Relaxed structures from a DFT study of the aqueous equilibrium [PtCl3(OH)3]²⁻ + Cl⁻ + H⁺ ⇌ [PtCl4(OH)2]²⁻ + H2O

They can include metastable forms and fragments. Learned potentials proposed many of the starting structures.

A dissolved species (4 Cl, 2 H, 2 O and 1 Pt atoms, charge -2, singlet), relaxed in B3LYP-D4 in a continuum of water:
9
pbc="F F F"
Pt -0.154 -0.145 0.356
Cl 0.961 1.156 1.99
Cl -1.18 -1.407 -1.365
Cl -2.109 -0.256 1.718
Cl 0.708 -2.15 1.328
O 1.471 0.047 -0.828
O -0.851 1.546 -0.497
H -0.149 1.764 -1.131
H 1.303 -0.556 -1.57

A dissolved species (4 Cl, 2 H, 2 O and 1 Pt atoms, charge -2, singlet), relaxed in B3LYP-D4 in a continuum of water:
9
pbc="F F F"
Pt -0.122 0.105 -0.11
Cl 1.676 1.502 -0.774
Cl -0.829 -0.078 -2.377
Cl -1.894 -1.316 0.576
Cl -1.464 2.021 0.343
O 0.559 0.154 1.791
O 1.059 -1.512 -0.364
H 0.082 0.891 2.206
H 0.933 -1.768 -1.291

A dissolved species (4 Cl, 2 H, 2 O and 1 Pt atoms, charge -2, singlet), relaxed in B3LYP-D4 in a continuum of water:
9
pbc="F F F"
Pt -0.086 -0.195 0.181
Cl -2.302 0.252 0.886
Cl -0.771 -2.283 -0.739
Cl 2.15 -0.532 -0.519
Cl 0.421 -1.169 2.298
O -0.489 0.691 -1.59
O 0.456 1.631 0.857
H 1.424 1.638 0.781
H -0.802 -0.032 -2.157

A dissolved species with 12 outer waters (4 Cl, 26 H, 14 O and 1 Pt atoms, charge -2, singlet), relaxed in B3LYP-D4 in a continuum of water:
45
pbc="F F F"
Pt 0.405 -1.515 -1.683
Cl 2.572 -0.882 -2.357
Cl 0.353 -3.205 -3.331
Cl -1.736 -2.165 -0.907
Cl -0.519 0.094 -3.159
O 0.439 -0.147 -0.192
O 1.258 -2.81 -0.381
H 1.356 0.164 -0.119
H 1.666 -3.508 -0.918
O -3.261 0.682 -0.029
H -2.49 1.295 0.054
H -2.842 -0.193 -0.124
O -4.137 -1.925 -3.2
H -4.096 -0.947 -3.097
H -3.385 -2.227 -2.662
O -3.687 0.816 -2.768
H -3.662 0.84 -1.781
H -2.747 0.682 -2.996
O 0.814 2.53 2.331
H 0.152 2.428 1.607
H 0.469 1.971 3.064
O 2.763 -1.473 1.548
H 2.371 -1.933 0.767
H 1.977 -1.346 2.115
O -0.175 0.776 4.275
H 0.499 0.566 4.939
H -0.141 0.026 3.629
O -0.018 -1.075 2.324
H -0.183 -2.04 2.228
H 0.08 -0.738 1.396
O 0.411 3.679 -1.679
H 1.266 3.19 -1.567
H 0.598 4.583 -1.383
O -0.163 -3.782 1.68
H 0.321 -3.485 0.862
H -1.054 -3.998 1.368
O 3.034 1.341 1.204
H 2.981 0.364 1.308
H 2.24 1.709 1.665
O -0.911 2.096 0.176
H -0.57 2.735 -0.493
H -0.434 1.247 -0.046
O 2.72 2.24 -1.369
H 2.618 1.406 -1.863
H 2.849 1.935 -0.434

A dissolved species with 12 outer waters (4 Cl, 26 H, 14 O and 1 Pt atoms, charge -2, singlet), relaxed in B3LYP-D4 in a continuum of water:
45
pbc="F F F"
Pt -1.243 0.703 -0.418
Cl -0.119 2.751 -0.77
Cl -2.154 0.852 -2.606
Cl -2.299 -1.384 -0.062
Cl -3.117 1.872 0.481
O -0.387 0.553 1.406
O 0.379 -0.273 -1.109
H -0.84 1.167 2.025
H 0.122 -0.827 -1.882
O -2.787 -2.141 -3.532
H -2.77 -1.234 -3.163
H -3.193 -2.677 -2.833
O 0.721 -4.229 -1.387
H 0.924 -3.593 -0.652
H -0.075 -4.7 -1.1
O -0.152 -1.769 2.686
H -0.994 -2.246 2.65
H -0.331 -0.905 2.215
O -1.477 2.378 3.308
H -0.856 3.069 2.976
H -2.284 2.511 2.785
O 0.02 -2.178 -3.16
H -0.942 -2.267 -3.332
H 0.245 -2.948 -2.589
O 1.327 -2.286 0.401
H 0.937 -1.527 -0.118
H 0.843 -2.255 1.259
O 3.682 -0.836 0.54
H 3.516 -0.31 -0.276
H 2.925 -1.468 0.553
O 2.212 1.183 1.895
H 1.273 0.974 1.647
H 2.737 0.433 1.538
O 2.841 0.786 -1.609
H 2.965 1.619 -1.106
H 1.901 0.517 -1.446
O 0.356 4.079 2.146
H 0.088 5.006 2.056
H 0.266 3.707 1.245
O 3.312 2.983 0.154
H 2.886 2.407 0.84
H 4.252 2.991 0.39
O -5.289 -0.225 -0.811
H -4.55 -0.857 -0.747
H -4.874 0.596 -0.488
